Relaxed crystal structures

Cs2CdGeTe4 (Fddd), relaxed in r2SCAN+rVV10:
{"group": "Fddd", "origin": 2, "cell": {"a": 6.903, "b": 14.401, "c": 27.127}, "sites": [["Cs", "16g", 0.125, 0.125, 0.4436], ["Cd", "8b", 0.125, 0.125, 0.625], ["Ge", "8a", 0.125, 0.125, 0.125], ["Te", "32h", 0.3485, 0.0241, 0.1804]]}

Cs2CdGeTe4 (Fddd), relaxed in r2SCAN+rVV10:
{"group": "Fddd", "origin": 2, "cell": {"a": 6.956, "b": 14.559, "c": 25.643}, "sites": [["Cs", "16g", 0.125, 0.125, 0.4391], ["Ge", "8b", 0.125, 0.125, 0.625], ["Cd", "8a", 0.125, 0.125, 0.125], ["Te", "32h", 0.4012, 0.0275, 0.1851]]}

Tl2Cd3Te4 (Ibam), relaxed in r2SCAN:
{"group": "Ibam", "cell": {"a": 6.72, "b": 12.282, "c": 15.246}, "sites": [["Tl", "8j", 0.6913, 0.1335, 0], ["Cd", "4a", 0, 0, 0.25], ["Cd", "8g", 0, 0.2789, 0.25], ["Te", "16k", 0.2294, 0.1294, 0.1323]]}

Cs2CdSnTe4 (Fddd), relaxed in r2SCAN+rVV10:
{"group": "Fddd", "origin": 2, "cell": {"a": 7.003, "b": 14.908, "c": 25.782}, "sites": [["Cs", "16g", 0.125, 0.125, 0.4393], ["Sn", "8b", 0.125, 0.125, 0.625], ["Cd", "8a", 0.125, 0.125, 0.125], ["Te", "32h", 0.3868, 0.0235, 0.1873]]}

Cs4CdPdTe4 (Ibam), relaxed in r2SCAN+rVV10:
{"group": "Ibam", "cell": {"a": 7.571, "b": 14.876, "c": 15.595}, "sites": [["Cs", "16k", 0.1732, 0.3561, 0.1345], ["Cd", "4a", 0, 0, 0.25], ["Pd", "4c", 0, 0, 0], ["Te", "16k", 0.1736, 0.0984, 0.1185]]}

Cs2PdTe2 (Pbam), relaxed in r2SCAN+rVV10:
{"group": "Pbam", "cell": {"a": 7.424, "b": 14.496, "c": 4.001}, "sites": [["Cs", "4g", 0.1522, 0.3577, 0], ["Pd", "2b", 0, 0, 0.5], ["Te", "4g", 0.148, 0.0948, 0]]}

Cs2CdSnTe4 (C2/c), relaxed in r2SCAN+rVV10:
{"group": "C2/c", "cell": {"a": 12.511, "b": 12.39, "c": 17.947, "beta": 99.62}, "sites": [["Cs", "8f", 0.4663, 0.3232, 0.1039], ["Cs", "8f", 0.2783, 0.0605, 0.3864], ["Cd", "8f", 0.1014, 0.1895, 0.1713], ["Sn", "8f", 0.1455, 0.4415, 0.3426], ["Te", "4e", 0, 0.0429, 0.25], ["Te", "4e", 0, 0.5783, 0.25], ["Te", "8f", 0.2318, 0.0928, 0.0697], ["Te", "8f", 0.2637, 0.3184, 0.2599], ["Te", "8f", 0.0304, 0.3287, 0.4336]]}

Rb2CdGeTe4 (Fddd), relaxed in r2SCAN+rVV10:
{"group": "Fddd", "origin": 2, "cell": {"a": 6.889, "b": 14.608, "c": 24.223}, "sites": [["Rb", "16g", 0.125, 0.125, 0.4377], ["Ge", "8b", 0.125, 0.125, 0.625], ["Cd", "8a", 0.125, 0.125, 0.125], ["Te", "32h", 0.4029, 0.0242, 0.1876]]}

CsRbCdSnTe4 (Fdd2), relaxed in r2SCAN+rVV10:
{"group": "Fdd2", "cell": {"a": 6.985, "b": 14.903, "c": 25.254}, "sites": [["Cs", "8a", 0, 0, 0.3135], ["Rb", "8a", 0, 0, 0.6856], ["Cd", "8a", 0, 0, -0.0001], ["Sn", "8a", 0, 0, 0.499], ["Te", "16b", 0.2638, 0.1029, 0.0625], ["Te", "16b", 0.2615, 0.897, 0.9363]]}

CsRbCdSnTe4 (I222), relaxed in r2SCAN+rVV10:
{"group": "I222", "cell": {"a": 8.984, "b": 8.949, "c": 7.448}, "sites": [["Cs", "2d", 0, 0.5, 0], ["Rb", "2b", 0.5, 0, 0], ["Cd", "2a", 0, 0, 0], ["Sn", "2c", 0, 0, 0.5], ["Te", "8k", 0.1669, 0.1694, 0.2607]]}

CsRbCdSnTe4 (P-42c), relaxed in r2SCAN+rVV10:
{"group": "P-42c", "cell": {"a": 8.952, "c": 7.451}, "sites": [["Cs", "2a", 0, 0, 0.25], ["Rb", "2c", 0.5, 0.5, 0.25], ["Cd", "2b", 0.5, 0, 0.25], ["Sn", "2d", 0, 0.5, 0.25], ["Te", "8n", 0.6638, 0.1729, 0.5107]]}

Cs2CdGeTe4 (C2), relaxed in r2SCAN+rVV10:
{"group": "C2", "cell": {"a": 14.03, "b": 6.767, "c": 7.971, "beta": 119.72}, "sites": [["Cs", "4c", 0.3177, 0, 0.3627], ["Ge", "2a", 0, 0.2756, 0], ["Cd", "2a", 0, 0.7751, 0], ["Te", "4c", 0.0182, 0.0562, 0.281], ["Te", "4c", 0.1737, 0.4967, 0.1194]]}
